Relaxed point defects in Ga7BN8 (Cm)

Each is one defect in a periodic cell, named by the atoms that it adds and removes. Nearby atoms may have rearranged, and its site needn't be the most stable one. Unless it was free, the lattice is the bulk crystal's, which may come from another functional.

Zn in place of one Ga atom (B4Ga27N32Zn, charge -1), loosely relaxed in r2SCAN:
64
Lattice="-5.0464 6.2154 5.3808 5.0464 6.2154 -5.3808 -5.0805 6.2154 -5.3913" pbc="T T T"
N -1.902 10.725 -7.957
Ga 0.073 10.882 -8.007
N -1.916 14.159 -7.931
B -2.476 9.346 -7.138
N 0.711 9.322 -7.141
Ga -2.46 12.435 -7.135
N -1.959 9.381 -5.615
Ga -5.079 6.223 -5.389
Ga 0.148 6.212 -5.375
Ga -4.903 9.313 -5.374
Ga -0.044 9.314 -5.392
Ga -5.083 12.427 -5.388
N -1.771 12.442 -5.367
Ga -4.906 15.54 -5.379
Ga 2.598 7.804 -4.45
Ga -2.466 10.898 -4.472
Ga -2.468 13.956 -4.452
N -4.475 7.736 -4.445
Zn -2.473 7.75 -4.439
N 0.665 7.798 -4.439
N 0.656 10.842 -4.442
N -4.401 10.906 -4.445
N -4.4 13.954 -4.447
N -4.396 17.121 -4.448
Ga 0.084 4.663 -2.619
Ga -4.978 7.77 -2.633
Ga 0.063 7.755 -2.617
N -6.958 10.696 -2.559
Ga -4.983 10.869 -2.625
Ga 0.082 10.875 -2.62
N -1.893 11.039 -2.558
N -1.888 13.812 -2.552
Ga -4.981 13.986 -2.626
N -6.951 14.163 -2.559
N -1.887 4.835 -2.543
N -1.876 7.576 -2.47
Ga -2.448 3.112 -1.75
N 0.95 3.113 -1.775
N -4.11 6.217 -1.768
B -7.541 9.32 -1.761
N -4.338 9.321 -1.752
Ga -2.444 9.298 -1.752
N 0.95 9.32 -1.771
N -4.108 12.429 -1.784
B -2.475 12.424 -1.764
B -2.457 6.235 -1.746
N 0.732 6.209 -1.743
Ga -7.505 12.437 -1.738
N -7.015 9.319 -0.175
N -1.954 12.427 -0.188
N -1.949 6.206 -0.142
N -1.762 3.112 0.012
Ga -4.892 6.214 0.009
Ga -5.067 9.324 -0.006
N -1.752 9.329 0.023
N -6.789 12.396 -0.015
Ga -2.459 4.621 0.941
N -4.38 7.799 0.941
Ga -2.445 7.806 0.938
N -4.377 10.842 0.942
Ga -7.507 10.938 0.927
Ga -2.449 10.851 0.924
Ga -4.957 7.769 2.764
N -4.319 6.212 3.626

Zn in place of one Ga atom (B4Ga27N32Zn, charge +1), loosely relaxed in r2SCAN:
64
Lattice="-5.0464 6.2154 5.3808 5.0464 6.2154 -5.3808 -5.0805 6.2154 -5.3913" pbc="T T T"
N -1.975 10.653 -7.997
Ga 0.008 10.807 -8.029
N -1.875 14.13 -7.886
B -2.651 9.307 -7.659
N 0.62 9.307 -7.07
Ga 2.534 9.255 -7.084
Ga -2.528 12.417 -7.143
Ga 0.172 6.224 -5.375
Ga -4.846 9.303 -5.385
N -1.815 12.363 -5.384
Ga -4.912 15.506 -5.407
Ga 0.054 9.288 -5.252
Zn -2.635 7.506 -4.491
N 0.834 7.75 -4.473
N -1.686 9.232 -4.493
N -4.385 10.9 -4.464
N -4.435 13.929 -4.452
Ga -2.493 13.929 -4.466
N -4.54 7.702 -4.432
Ga 2.72 7.782 -4.424
N 0.726 10.869 -4.391
N -4.424 17.082 -4.445
Ga -2.464 10.954 -4.283
N -1.577 8.507 -3.148
Ga 0.19 7.891 -2.714
Ga 0.027 4.703 -2.644
Ga -4.948 7.758 -2.597
Ga -4.971 10.874 -2.624
Ga 0.087 10.901 -2.593
N -1.917 13.857 -2.56
Ga -5.01 13.983 -2.629
N -7.013 14.188 -2.647
N -1.963 4.795 -2.511
N -6.917 10.695 -2.534
N -1.884 11.248 -2.459
N 0.964 3.116 -1.86
N 0.643 6.274 -1.798
N -4.305 9.316 -1.754
N 1.02 9.363 -1.751
Ga -2.428 9.512 -1.804
Ga -7.514 12.425 -1.753
N -4.13 12.446 -1.786
N -4.119 6.107 -1.738
B -7.513 9.324 -1.722
B -2.473 12.488 -1.741
B -2.65 5.767 -1.546
N -1.978 6.141 -0.221
N -7.01 9.286 -0.159
N -1.946 12.434 -0.168
N -1.707 3.11 0.002
Ga -4.946 6.166 0.042
Ga -0.007 6.192 -0.025
Ga -5.077 9.315 -0.02
N -1.765 9.285 -0.044
N -6.77 12.331 -0.032
Ga -0.02 12.394 -0.008
Ga -2.514 7.756 0.803
Ga -2.486 10.847 0.831
N -4.424 7.772 0.913
N -4.406 10.827 0.934
Ga -7.539 10.877 0.905
Ga -2.423 4.56 1.004
Ga -5.003 7.743 2.739
N -4.311 6.246 3.643

Zn in place of one Ga atom (B4Ga27N32Zn, charge +3), loosely relaxed in r2SCAN:
64
Lattice="-5.0464 6.2154 5.3808 5.0464 6.2154 -5.3808 -5.0805 6.2154 -5.3913" pbc="T T T"
N -1.97 10.646 -7.995
Ga 0.009 10.808 -8.04
N -1.892 14.119 -7.894
B -2.652 9.304 -7.671
N 0.634 9.296 -7.105
Ga 2.554 9.251 -7.114
Ga -2.52 12.391 -7.143
Ga -4.879 9.318 -5.403
N -1.815 12.359 -5.386
Ga -4.921 15.507 -5.399
Ga 0.172 9.251 -5.305
Zn -2.678 7.445 -4.534
N 0.831 7.72 -4.476
N -4.404 10.895 -4.459
N -4.437 13.924 -4.468
Ga -2.5 13.942 -4.477
N -4.424 17.089 -4.453
N -4.511 7.731 -4.422
Ga 2.725 7.769 -4.431
N 0.675 10.842 -4.394
N -1.563 9.27 -4.299
Ga -2.532 11.053 -4.252
N -1.505 8.671 -3.182
Ga 0.026 4.686 -2.653
Ga 0.307 7.838 -2.699
Ga -5.01 13.969 -2.653
Ga -4.975 7.75 -2.584
Ga -5.004 10.872 -2.623
Ga 0.107 10.938 -2.57
N -1.915 13.844 -2.57
N -7.009 14.185 -2.643
N -1.961 4.804 -2.524
N -6.945 10.694 -2.536
N -1.879 11.248 -2.453
N 0.968 3.111 -1.854
N 0.647 6.241 -1.788
N -4.328 9.314 -1.761
N 0.986 9.363 -1.761
Ga -7.513 12.433 -1.769
N -4.129 12.439 -1.797
N -4.122 6.106 -1.744
B -7.517 9.325 -1.731
Ga -2.495 9.585 -1.725
B -2.473 12.502 -1.739
B -2.66 5.747 -1.538
N -1.995 6.123 -0.21
N -7.021 9.293 -0.18
N -1.946 12.43 -0.168
N -1.726 3.098 -0.005
Ga -4.951 6.167 0.034
Ga -0.028 6.194 -0.026
Ga -5.087 9.302 -0.013
N -1.768 9.275 -0.037
N -6.753 12.359 -0.028
Ga -4.85 12.408 -0.012
Ga -0.025 12.398 -0.004
Ga -2.523 7.745 0.811
N -4.43 7.762 0.91
N -4.406 10.813 0.93
Ga -2.483 10.847 0.853
Ga -7.544 10.864 0.896
Ga -2.435 4.552 0.998
Ga -5.003 7.746 2.733
N -4.304 6.265 3.656

Zn in place of one Ga atom (B4Ga27N32Zn, atomic moments summing to 0.8 μB), loosely relaxed in r2SCAN:
64
Lattice="-5.0464 6.2154 5.3808 5.0464 6.2154 -5.3808 -5.0805 6.2154 -5.3913" pbc="T T T"
N -1.9 10.723 -7.962
Ga 0.075 10.876 -8.012
N -1.912 14.159 -7.933
B -2.482 9.343 -7.151
N 0.714 9.318 -7.15
Ga -2.461 12.434 -7.139
N -1.954 9.356 -5.627
Ga -4.905 9.309 -5.385
Ga -0.026 9.307 -5.402
N -1.766 12.427 -5.373
Ga -4.902 15.535 -5.388
Ga 2.603 7.802 -4.451
N -4.397 10.9 -4.452
Ga -2.471 10.895 -4.46
N -4.394 13.95 -4.455
N -4.394 17.121 -4.454
N -4.454 7.738 -4.448
Zn -2.474 7.744 -4.437
N 0.666 7.793 -4.443
N 0.657 10.834 -4.448
Ga -2.467 13.95 -4.449
Ga 0.088 4.658 -2.625
Ga 0.069 7.749 -2.622
Ga -4.977 7.764 -2.638
N -6.955 10.698 -2.556
Ga -4.979 10.864 -2.633
Ga 0.084 10.87 -2.626
N -1.888 11.033 -2.562
N -1.885 13.807 -2.555
Ga -4.976 13.982 -2.636
N -6.946 14.16 -2.569
N -1.881 4.827 -2.549
N -1.878 7.56 -2.489
Ga -2.445 3.107 -1.752
N 0.955 3.108 -1.783
N -4.106 6.213 -1.774
N 0.734 6.205 -1.75
B -7.541 9.322 -1.767
N -4.336 9.317 -1.759
Ga -2.447 9.3 -1.759
N 0.953 9.316 -1.778
Ga -7.509 12.445 -1.758
N -4.103 12.424 -1.791
B -2.472 12.424 -1.765
B -2.464 6.233 -1.747
N -7.01 9.324 -0.179
N -1.951 12.425 -0.189
N -1.946 6.205 -0.148
N -1.758 3.107 0.011
Ga -4.884 6.208 0.003
Ga 0 6.207 -0.005
Ga -5.06 9.319 -0.011
N -1.748 9.318 0.009
N -6.778 12.396 -0.023
Ga -4.874 12.423 -0.004
Ga -2.455 4.621 0.932
N -4.382 7.796 0.935
Ga -2.447 7.802 0.93
N -4.375 10.839 0.934
Ga -2.445 10.843 0.918
Ga -7.512 10.933 0.942
Ga -4.957 7.764 2.757
N -4.318 6.209 3.622
Ga -5.044 6.219 5.375

Zn in place of one Ga atom (B4Ga27N32Zn, charge +2, atomic moments summing to 0.7 μB), loosely relaxed in r2SCAN:
64
Lattice="-5.0464 6.2154 5.3808 5.0464 6.2154 -5.3808 -5.0805 6.2154 -5.3913" pbc="T T T"
N -1.976 10.647 -8
Ga 0.006 10.804 -8.037
N -1.887 14.12 -7.891
B -2.656 9.303 -7.671
Ga 2.537 9.247 -7.099
N 0.62 9.296 -7.087
Ga -2.528 12.4 -7.144
Ga -4.873 9.304 -5.396
N -1.818 12.35 -5.385
Ga -4.918 15.502 -5.406
Ga 0.109 9.266 -5.276
Zn -2.648 7.484 -4.508
N 0.829 7.73 -4.476
N -4.399 10.89 -4.465
N -4.439 13.923 -4.461
Ga -2.499 13.929 -4.473
N -4.427 17.082 -4.452
N -4.52 7.713 -4.431
Ga 2.717 7.77 -4.428
N -1.624 9.246 -4.375
N 0.704 10.851 -4.397
Ga -2.505 10.995 -4.264
N -1.54 8.596 -3.172
Ga 0.024 4.691 -2.651
Ga 0.241 7.862 -2.71
Ga -4.966 7.75 -2.595
Ga -4.992 10.87 -2.625
Ga 0.094 10.913 -2.587
N -1.921 13.846 -2.566
Ga -5.014 13.97 -2.642
N -7.015 14.183 -2.646
N -1.965 4.795 -2.518
N -6.934 10.691 -2.534
N -1.885 11.243 -2.456
N 0.963 3.109 -1.858
N 0.641 6.256 -1.794
N -4.321 9.311 -1.76
N 1.002 9.356 -1.759
Ga -2.467 9.543 -1.768
Ga -7.518 12.424 -1.761
N -4.132 12.438 -1.792
N -4.123 6.104 -1.744
B -7.52 9.319 -1.727
B -2.477 12.49 -1.739
B -2.658 5.751 -1.541
N -1.988 6.128 -0.217
N -7.018 9.285 -0.168
N -1.947 12.429 -0.168
N -1.723 3.098 -0.002
Ga -4.95 6.16 0.037
Ga -0.02 6.188 -0.026
Ga -5.085 9.304 -0.018
N -1.77 9.274 -0.045
N -6.768 12.345 -0.028
Ga -4.866 12.42 -0.004
Ga -0.022 12.393 -0.009
Ga -2.522 7.746 0.805
Ga -2.487 10.842 0.838
N -4.43 7.762 0.91
N -4.409 10.816 0.929
Ga -7.545 10.867 0.899
Ga -2.432 4.553 1.001
Ga -5.007 7.739 2.734
N -4.311 6.249 3.646

C in place of one N atom (B4CGa28N31, charge +1, atomic moments summing to 1.3 μB), loosely relaxed in r2SCAN:
64
Lattice="-5.0464 6.2154 5.3808 5.0464 6.2154 -5.3808 -5.0805 6.2154 -5.3913" pbc="T T T"
C -1.725 13.784 -8.173
N -1.899 10.62 -7.953
Ga 0.079 10.857 -7.997
B -2.493 9.292 -7.154
N 0.718 9.301 -7.139
Ga -2.475 12.263 -7.129
N -1.966 9.325 -5.576
N -1.773 6.216 -5.364
Ga -4.904 9.306 -5.377
Ga -0.024 9.328 -5.401
Ga -5.084 12.426 -5.384
N -1.767 12.432 -5.384
Ga -4.934 15.54 -5.345
Ga 2.547 7.719 -4.559
N -4.345 7.729 -4.474
N 0.635 7.8 -4.459
Ga -2.485 10.894 -4.464
N -4.399 13.952 -4.455
Ga -2.48 13.954 -4.476
Ga -2.421 7.749 -4.443
N 0.657 10.842 -4.445
N -4.417 10.896 -4.446
N -4.409 17.13 -4.438
Ga 0.091 4.649 -2.628
Ga -4.851 7.702 -2.625
Ga 0.133 7.77 -2.619
Ga -4.979 10.855 -2.621
Ga 0.052 10.913 -2.644
N -1.903 11.038 -2.584
N -1.899 13.801 -2.576
Ga -4.976 13.973 -2.631
N -6.952 14.144 -2.567
N -1.865 4.816 -2.525
N -1.847 7.594 -2.536
N -6.981 10.717 -2.507
Ga -2.443 3.086 -1.752
N 0.954 3.097 -1.775
N -4.041 6.169 -1.758
N -4.327 9.305 -1.765
Ga -2.434 9.312 -1.755
N -4.118 12.414 -1.791
B -2.48 12.404 -1.797
B -2.443 6.179 -1.724
N 0.737 6.203 -1.743
N 0.969 9.391 -1.735
Ga -7.531 12.49 -1.732
B -7.67 9.7 -1.556
N -1.938 6.192 -0.15
N -7.034 9.383 -0.182
N -1.951 12.386 -0.249
N -1.756 3.083 0.03
Ga -4.878 6.214 -0.002
Ga -5.061 9.332 -0.024
N -1.76 9.306 0.01
Ga -4.901 12.42 -0.007
Ga -2.467 4.602 0.943
N -4.399 7.806 0.925
Ga -2.462 7.789 0.926
N -4.383 10.848 0.934
Ga -2.454 10.827 0.911
Ga -7.53 10.962 0.989
Ga -4.976 7.771 2.746
N -4.329 6.223 3.618
Ga -5.05 6.22 5.372

C in place of one N atom (B4CGa28N31, charge +3), loosely relaxed in r2SCAN:
64
Lattice="-5.0464 6.2154 5.3808 5.0464 6.2154 -5.3808 -5.0805 6.2154 -5.3913" pbc="T T T"
Ga -0.142 10.653 -8.159
N -2.013 10.701 -7.987
N -2.013 14.16 -7.987
B -2.526 9.316 -7.11
N 0.704 9.38 -7.137
Ga -2.484 12.431 -7.134
N -1.992 9.359 -5.586
Ga -0.052 9.339 -5.391
Ga -4.931 9.354 -5.395
N -1.724 12.431 -5.4
Ga -4.931 15.507 -5.396
Ga -5.014 12.431 -5.334
Ga -2.49 7.767 -4.584
N -4.423 7.722 -4.452
N 0.651 7.804 -4.497
Ga 2.555 7.784 -4.549
Ga -2.46 10.922 -4.454
Ga -2.46 13.94 -4.454
N -4.424 17.138 -4.451
N 0.625 10.825 -4.405
N -4.4 10.892 -4.419
N -4.4 13.97 -4.418
Ga -5.188 7.995 -2.778
Ga 0.173 4.639 -2.673
N -1.835 4.832 -2.739
N -1.835 7.598 -2.739
Ga 0.173 7.792 -2.672
Ga -4.969 10.885 -2.6
Ga 0.022 10.886 -2.598
Ga -4.969 13.976 -2.599
N -6.948 10.663 -2.476
N -1.93 11.035 -2.549
N -1.93 13.826 -2.549
N -6.948 14.199 -2.476
B -2.118 6.215 -2.258
Ga -2.454 3.148 -1.777
N 0.925 3.093 -1.765
N -4.342 9.267 -1.756
Ga -2.453 9.282 -1.778
N 0.925 9.337 -1.765
Ga -7.535 12.431 -1.778
N -4.127 12.431 -1.773
B -2.501 12.431 -1.768
N 0.675 6.215 -1.736
B -7.572 9.33 -1.729
C -2.746 6.215 -0.864
N -7.037 9.287 -0.206
N -1.96 12.431 -0.216
N -1.774 3.152 -0.004
Ga -4.826 6.216 0.029
Ga -5.098 9.307 -0.01
N -1.775 9.279 -0.004
N -6.85 12.43 -0.032
Ga -4.934 12.431 -0.007
Ga -0.028 12.43 -0.034
N -1.98 6.215 0.193
Ga -7.537 10.879 0.796
Ga -2.491 10.862 0.832
N -4.396 10.843 0.883
N -4.421 7.821 0.977
Ga -2.537 4.455 1.139
Ga -2.537 7.975 1.139
Ga -5.024 7.76 2.783
N -4.337 6.215 3.615

C in place of one N atom (B4CGa28N31, atomic moments summing to 0.7 μB), loosely relaxed in r2SCAN:
64
Lattice="-5.0464 6.2154 5.3808 5.0464 6.2154 -5.3808 -5.0805 6.2154 -5.3913" pbc="T T T"
Ga 0.076 10.869 -8.002
N -1.903 10.669 -7.945
C -1.893 14.206 -7.934
Ga -2.458 12.363 -7.156
B -2.492 9.313 -7.148
N 0.711 9.317 -7.135
N -1.971 9.325 -5.563
N -1.785 6.216 -5.363
Ga 5.038 6.22 -5.38
Ga -4.91 9.316 -5.372
Ga -0.025 9.328 -5.39
Ga -5.075 12.434 -5.392
N -1.765 12.441 -5.388
Ga -4.911 15.543 -5.373
N 0.624 7.796 -4.456
Ga 2.551 7.757 -4.458
N -4.402 10.907 -4.451
Ga -2.474 10.91 -4.464
Ga -2.467 13.961 -4.459
N -4.396 7.737 -4.439
Ga -2.465 7.737 -4.443
N 0.662 10.846 -4.44
N -4.398 13.955 -4.447
N -4.409 17.128 -4.441
Ga 0.084 4.661 -2.622
Ga -4.955 7.752 -2.595
Ga 0.092 7.779 -2.619
N -6.953 10.736 -2.559
Ga -4.978 10.872 -2.626
Ga 0.076 10.889 -2.62
N -1.893 11.053 -2.568
N -1.894 13.81 -2.556
Ga -4.981 13.983 -2.626
N -6.956 14.152 -2.555
N -1.883 4.827 -2.535
N -1.881 7.593 -2.544
N 0.949 3.106 -1.77
N -4.08 6.2 -1.767
N 0.736 6.216 -1.755
B -7.551 9.348 -1.757
Ga -2.437 9.321 -1.751
N 0.931 9.345 -1.761
N -4.115 12.43 -1.781
B -2.477 12.423 -1.766
Ga -2.447 3.097 -1.743
B -2.462 6.206 -1.749
N -4.32 9.333 -1.748
Ga -7.52 12.439 -1.747
N -1.938 6.21 -0.167
N -1.958 12.415 -0.199
N -7.018 9.347 -0.147
N -1.761 3.086 0.034
Ga -4.878 6.216 0.006
Ga -5.068 9.328 -0.007
N -1.753 9.315 0.016
Ga -4.909 12.424 -0.002
Ga -2.45 4.624 0.936
N -4.384 7.801 0.938
Ga -2.451 7.797 0.933
Ga -2.455 10.832 0.919
Ga -7.523 10.918 0.945
N -4.384 10.852 0.941
Ga -4.967 7.769 2.758
N -4.328 6.222 3.632

C in place of one N atom (B4CGa28N31, charge +2, atomic moments summing to 0.7 μB), loosely relaxed in r2SCAN:
64
Lattice="-5.0464 6.2154 5.3808 5.0464 6.2154 -5.3808 -5.0805 6.2154 -5.3913" pbc="T T T"
N -2.022 10.7 -7.976
Ga -0.077 10.937 -8.039
N -2.022 14.162 -7.976
N 0.687 9.43 -7.162
B -2.521 9.336 -7.127
Ga -2.511 12.431 -7.138
N -1.992 9.353 -5.586
Ga -4.943 9.329 -5.377
Ga -0.051 9.335 -5.414
N -1.782 12.431 -5.381
Ga -4.942 15.532 -5.377
Ga -4.96 12.431 -5.312
Ga -2.514 7.762 -4.591
N -4.44 7.719 -4.454
N 0.652 7.803 -4.503
Ga 2.573 7.779 -4.519
Ga -2.462 10.907 -4.45
N -4.441 17.142 -4.454
N 0.621 10.844 -4.443
N -4.393 10.875 -4.426
N -4.394 13.986 -4.426
Ga -2.463 13.954 -4.45
Ga 0.17 4.629 -2.674
N -1.838 4.825 -2.743
N -1.838 7.607 -2.743
Ga -5.123 7.709 -2.659
Ga 0.171 7.802 -2.673
Ga -4.98 10.833 -2.614
Ga 0.016 10.893 -2.621
Ga -4.98 14.029 -2.614
N -6.954 10.66 -2.482
N -1.935 11.033 -2.547
N -1.935 13.828 -2.547
N -6.954 14.201 -2.482
B -2.078 6.216 -2.252
N 0.916 3.083 -1.771
Ga -2.473 3.151 -1.777
N -4.359 9.215 -1.781
Ga -2.473 9.28 -1.777
N 0.916 9.348 -1.771
Ga -7.532 12.431 -1.788
N -4.144 12.43 -1.796
B -2.512 12.43 -1.769
N 0.643 6.215 -1.736
B -7.567 9.31 -1.746
C -2.614 6.216 -0.803
N -7.039 9.293 -0.205
N -1.964 12.43 -0.216
Ga -4.867 6.215 -0.077
N -1.787 3.146 -0.006
Ga -5.097 9.311 -0.033
N -1.787 9.285 -0.005
N -6.853 12.431 -0.037
Ga -4.935 12.431 -0.024
Ga -0.02 12.431 -0.045
N -1.884 6.216 0.274
Ga -7.561 10.884 0.79
N -4.426 7.802 0.938
N -4.394 10.843 0.878
Ga -2.474 10.867 0.862
Ga -2.543 4.446 1.137
Ga -2.544 7.985 1.138
Ga -5.03 7.753 2.761
N -4.337 6.215 3.595

C in place of one N atom (B8CGa56N63, charge -1), loosely relaxed in r2SCAN:
128
Lattice="-10.1269 -6.2154 -0.0104 10.1269 -6.2154 0.0104 0.0341 -6.2154 10.7721" pbc="T T T"
Ga -0.008 -12.414 0.009
Ga 0.168 -9.332 0.021
Ga 5.07 -9.317 0.009
N -6.805 -6.219 0.007
Ga -4.88 -6.217 0.014
Ga -0.002 -6.218 0.004
N 3.305 -6.219 0.017
Ga 5.237 -6.212 0.022
N -1.754 -3.102 0.018
Ga 0.173 -3.102 0.019
Ga 5.059 -3.107 0.009
N 0.72 -10.905 0.937
Ga 2.627 -10.91 0.936
N -4.377 -7.8 0.943
Ga -2.44 -7.817 0.936
Ga -7.518 -7.73 0.928
N 0.682 -7.74 0.946
Ga 2.612 -7.738 0.938
N 0.682 -4.691 0.946
Ga 2.619 -4.697 0.941
N -4.377 -4.628 0.942
Ga -2.444 -4.626 0.934
N 5.721 -4.627 0.938
N 0.678 -1.516 0.949
Ga -2.442 -10.846 0.964
N 5.749 -7.796 0.955
Ga 7.686 -7.787 0.953
Ga 0.093 -13.971 2.776
N 3.204 -11.054 2.84
Ga -4.937 -10.884 2.765
Ga 0.07 -10.874 2.763
C -1.875 -10.699 2.835
N -1.872 -7.915 2.833
Ga -4.96 -7.765 2.766
Ga 0.096 -7.782 2.771
Ga 5.167 -7.765 2.778
N -6.931 -7.594 2.826
N 3.193 -7.592 2.836
N 3.195 -4.837 2.839
Ga -4.956 -4.664 2.766
Ga 0.104 -4.656 2.77
N -1.869 -4.486 2.835
N 8.251 -7.961 2.854
Ga -2.418 -12.406 3.621
N 0.992 -12.431 3.616
B 2.61 -12.434 3.637
Ga -7.489 -9.324 3.626
N -4.121 -9.308 3.621
B -2.461 -9.346 3.618
N 0.768 -9.316 3.642
Ga 2.641 -9.323 3.638
N 6.036 -9.327 3.624
B 7.673 -9.323 3.639
N -4.315 -6.211 3.637
Ga -2.423 -6.213 3.632
N 0.968 -6.215 3.616
B 2.603 -6.213 3.634
N 0.746 -3.103 3.637
N 5.793 -6.231 3.66
N 3.141 -12.431 5.219
N -1.936 -9.307 5.247
N 8.195 -9.327 5.224
N 3.125 -6.216 5.22
Ga 0.015 -15.534 5.385
N -1.744 -12.449 5.422
Ga 0.178 -12.427 5.384
N -6.807 -9.323 5.399
Ga -4.877 -9.32 5.398
Ga 0.007 -9.326 5.374
N 3.332 -9.324 5.409
Ga 5.256 -9.323 5.408
Ga -5.043 -6.215 5.383
N -1.737 -6.214 5.405
Ga 0.189 -6.217 5.4
Ga 5.075 -6.218 5.395
Ga -2.436 -13.952 6.322
N 0.698 -14.01 6.332
Ga 2.626 -14.016 6.32
N -4.369 -10.907 6.33
Ga -2.43 -10.912 6.309
N 5.764 -10.907 6.342
Ga 7.697 -10.911 6.329
Ga -7.5 -10.843 6.312
N 0.699 -10.847 6.33
Ga 2.627 -10.844 6.319
N 0.698 -7.802 6.334
Ga 2.626 -7.805 6.321
N -4.368 -7.735 6.334
Ga -2.432 -7.736 6.324
N 5.758 -7.741 6.345
N 0.695 -4.629 6.334
Ga -10.01 -10.878 8.148
Ga -4.942 -10.873 8.15
Ga 0.114 -10.881 8.149
N 3.209 -14.157 8.222
Ga -4.948 -13.987 8.152
Ga 0.113 -13.982 8.153
N -1.857 -13.809 8.222
N -1.856 -11.05 8.222
N 8.271 -11.053 8.226
Ga 5.181 -10.874 8.163
N -6.917 -10.701 8.214
N 3.206 -10.701 8.225
N 3.205 -7.944 8.224
Ga -4.945 -7.77 8.151
Ga 0.116 -7.763 8.154
N -1.855 -7.593 8.219
Ga -2.413 -15.539 9.019
N 0.989 -15.535 9.002
B 2.623 -15.536 9.021
Ga -7.475 -12.429 9.017
N -4.076 -12.43 8.998
B -2.439 -12.429 9.017
N 0.759 -12.43 9.024
Ga 2.649 -12.431 9.026
N 6.05 -12.431 9.007
B 7.688 -12.433 9.027
N -4.3 -9.322 9.02
Ga -2.408 -9.321 9.022
N 0.982 -9.323 9.002
B 2.617 -9.321 9.022
N 5.821 -9.321 9.03
N 0.762 -6.215 9.026
N 3.16 -15.534 10.599
N -1.914 -12.43 10.599
N 8.209 -12.43 10.592
N 3.142 -9.319 10.602
N -1.719 -15.536 10.764

Pd in place of one Ga atom (B4Ga27N32Pd, charge -1, atomic moments summing to 1.6 μB), loosely relaxed in r2SCAN:
64
Lattice="-5.0464 6.2154 5.3808 5.0464 6.2154 -5.3808 -5.0805 6.2154 -5.3913" pbc="T T T"
N -1.906 10.751 -8.021
Ga 0.067 10.875 -8.014
N -1.912 14.162 -7.928
N 0.716 9.312 -7.159
B -2.483 9.378 -7.219
Ga -2.454 12.429 -7.14
N -1.947 9.481 -5.774
Ga -5.067 6.218 -5.394
Ga 0.154 6.215 -5.385
Ga -4.891 9.309 -5.394
Ga -0.043 9.313 -5.413
N -1.777 12.445 -5.368
Ga -4.913 15.537 -5.38
Ga -2.475 10.893 -4.476
N -4.405 13.948 -4.457
Ga -2.475 13.96 -4.455
N -4.397 17.118 -4.453
N -4.479 7.736 -4.444
N 0.664 7.792 -4.436
Ga 2.602 7.793 -4.442
N 0.646 10.825 -4.438
N -4.406 10.893 -4.445
Pd -2.301 8.008 -4.299
Ga 0.077 4.661 -2.629
Ga 0.072 7.734 -2.598
Ga -4.966 7.751 -2.622
Ga -4.988 10.86 -2.626
Ga 0.073 10.87 -2.618
N -1.897 11.051 -2.554
N -1.895 13.802 -2.558
Ga -4.988 13.981 -2.639
N -6.956 14.169 -2.591
N -1.889 4.811 -2.526
N -6.964 10.703 -2.531
N -1.856 7.481 -2.305
N 0.943 3.112 -1.806
N -4.113 6.191 -1.751
B -7.544 9.327 -1.752
Ga -2.453 9.286 -1.764
N 0.944 9.314 -1.77
N -4.111 12.425 -1.793
B -2.471 12.428 -1.778
Ga -2.444 3.093 -1.749
B -2.459 6.182 -1.682
N 0.741 6.187 -1.734
N -4.346 9.314 -1.749
Ga -7.518 12.471 -1.737
N -7.022 9.335 -0.167
N -1.951 12.437 -0.197
N -1.956 6.162 -0.093
N -1.76 3.095 0.02
Ga -4.901 6.202 0.016
Ga -0.007 6.196 0.007
Ga -5.076 9.321 -0.004
N -1.758 9.326 0.014
N -6.798 12.42 -0.004
N -4.388 7.794 0.932
Ga -2.452 7.794 0.92
N -4.387 10.845 0.928
Ga -2.455 10.863 0.889
Ga -2.465 4.595 0.969
Ga -7.517 10.958 0.955
Ga -4.967 7.767 2.753
N -4.326 6.213 3.618

Pd in place of one Ga atom (B4Ga27N32Pd, charge +1), loosely relaxed in r2SCAN:
64
Lattice="-5.0464 6.2154 5.3808 5.0464 6.2154 -5.3808 -5.0805 6.2154 -5.3913" pbc="T T T"
N -1.902 10.735 -7.996
Ga 0.069 10.875 -8.01
N -1.888 14.16 -7.951
N 0.733 9.319 -7.157
B -2.491 9.367 -7.232
Ga -2.446 12.429 -7.145
N -1.967 9.401 -5.74
Ga -5.042 6.226 -5.394
N -1.769 6.209 -5.373
Ga -4.868 9.341 -5.412
Ga -0.008 9.359 -5.429
Ga -5.075 12.426 -5.38
N -1.76 12.438 -5.379
Ga -4.894 15.544 -5.373
Ga -2.475 10.935 -4.462
N -4.391 13.956 -4.454
Ga -2.465 13.956 -4.452
N -4.302 7.775 -4.437
N 0.59 7.814 -4.431
Ga 2.572 7.802 -4.435
Pd -2.261 7.896 -4.357
N 0.669 10.84 -4.435
N -4.394 10.903 -4.441
N -4.395 17.135 -4.446
Ga 0.085 4.67 -2.628
Ga -4.938 7.753 -2.598
Ga 0.107 7.75 -2.565
Ga -4.971 10.868 -2.622
Ga 0.093 10.875 -2.615
N -1.88 11.034 -2.557
N -1.886 13.798 -2.557
Ga -4.971 13.989 -2.64
N -6.944 14.172 -2.581
N -1.883 4.812 -2.52
N -6.945 10.719 -2.519
N -1.888 7.471 -2.386
N 0.95 3.115 -1.811
N -4.107 6.187 -1.754
N 0.966 9.326 -1.764
N -4.099 12.431 -1.787
B -2.461 12.442 -1.774
Ga -7.52 12.477 -1.773
Ga -2.424 3.085 -1.739
B -2.469 6.161 -1.683
N 0.748 6.196 -1.734
B -7.527 9.346 -1.746
N -4.334 9.32 -1.746
Ga -2.454 9.322 -1.725
N -7.006 9.342 -0.166
N -1.939 12.457 -0.17
N -1.944 6.176 -0.116
N -1.73 3.079 0.041
Ga -4.881 6.214 0.019
Ga -5.059 9.323 0.003
N -1.74 9.316 0.016
Ga -4.861 12.425 -0.008
N -4.376 7.8 0.935
Ga -2.446 7.794 0.926
N -4.38 10.855 0.931
Ga -2.441 10.855 0.906
Ga -2.439 4.608 0.966
Ga -7.523 10.918 0.98
Ga -4.965 7.77 2.747
N -4.32 6.223 3.624
